Relaxed structures: P21/m TaSe3(001) on Fm-3m Ag(110)

2 cells of TaSe3(001) on 6 of Ag(110), with [010] along [1-1-1]; the film is strained by +1.3% and +0.6% in the plane and +0.5% along its normal. The learned potential PET-MAD placed the film on the substrate, for up to three pairs of terminations. DFT then relaxed up to 6 Å on each side of the interface, with the rest of the substrate held and the rest of the film rigid, and the same atoms of each slab alone.

The strained slab of P21/m TaSe3(001) alone (48 Se and 16 Ta atoms), relaxed in r2SCAN+rVV10:
64
Lattice="5.7737 4.0827 0 -5.7737 8.1653 0 0 0 33.6" pbc="T T F"
Se 1.366 3.014 7.206
Se 4.253 5.055 7.206
Se -2.648 8.693 8.003
Se 0.239 10.734 8.003
Se -2.522 5.454 8.25
Se 0.365 7.495 8.25
Ta 0.599 1.04 8.665
Ta 3.486 3.081 8.665
Ta -1.546 7.14 9.99
Ta 1.341 9.181 9.99
Se 1.465 2.871 10.338
Se 4.351 4.912 10.338
Se -1.899 4.581 10.584
Se 0.988 6.622 10.584
Se -4.066 7.64 10.711
Se -1.179 9.681 10.711
Se -1.618 7.246 12.745
Se 1.269 9.287 12.745
Se 1.983 2.154 12.859
Se 4.87 4.195 12.859
Se -1.398 3.889 13.149
Se 1.489 5.93 13.149
Ta -4.127 7.738 13.45
Ta -1.24 9.78 13.45
Ta -0.503 5.683 14.851
Ta 2.384 7.724 14.851
Se -3.208 9.554 15.171
Se -0.321 11.595 15.171
Se -3.048 6.212 15.448
Se -0.161 8.253 15.448
Se -0.995 3.31 15.944
Se 1.892 5.352 15.944
Se -0.685 5.946 17.646
Se 2.202 7.987 17.646
Se 1.363 3.042 18.137
Se 4.249 5.083 18.137
Se -4.244 7.865 18.417
Se -1.357 9.907 18.417
Ta -1.179 3.577 18.74
Ta 1.708 5.618 18.74
Ta -3.337 9.692 20.133
Ta -0.45 11.733 20.133
Se -0.289 5.371 20.448
Se 2.598 7.412 20.448
Se -3.674 7.115 20.714
Se -0.787 9.156 20.714
Se -0.074 2.01 20.843
Se 2.813 4.052 20.843
Se -3.376 9.749 22.875
Se -0.489 11.79 22.875
Se 0.225 4.656 23.044
Se 3.112 6.697 23.044
Se -3.128 6.343 23.231
Se -0.241 8.384 23.231
Ta -0.113 2.074 23.581
Ta 2.774 4.115 23.581
Ta -2.254 8.171 24.899
Ta 0.633 10.213 24.899
Se 0.822 3.811 25.313
Se 3.709 5.852 25.313
Se -4.793 8.692 25.563
Se -1.906 10.733 25.563
Se -3.023 6.189 26.358
Se -0.136 8.23 26.358
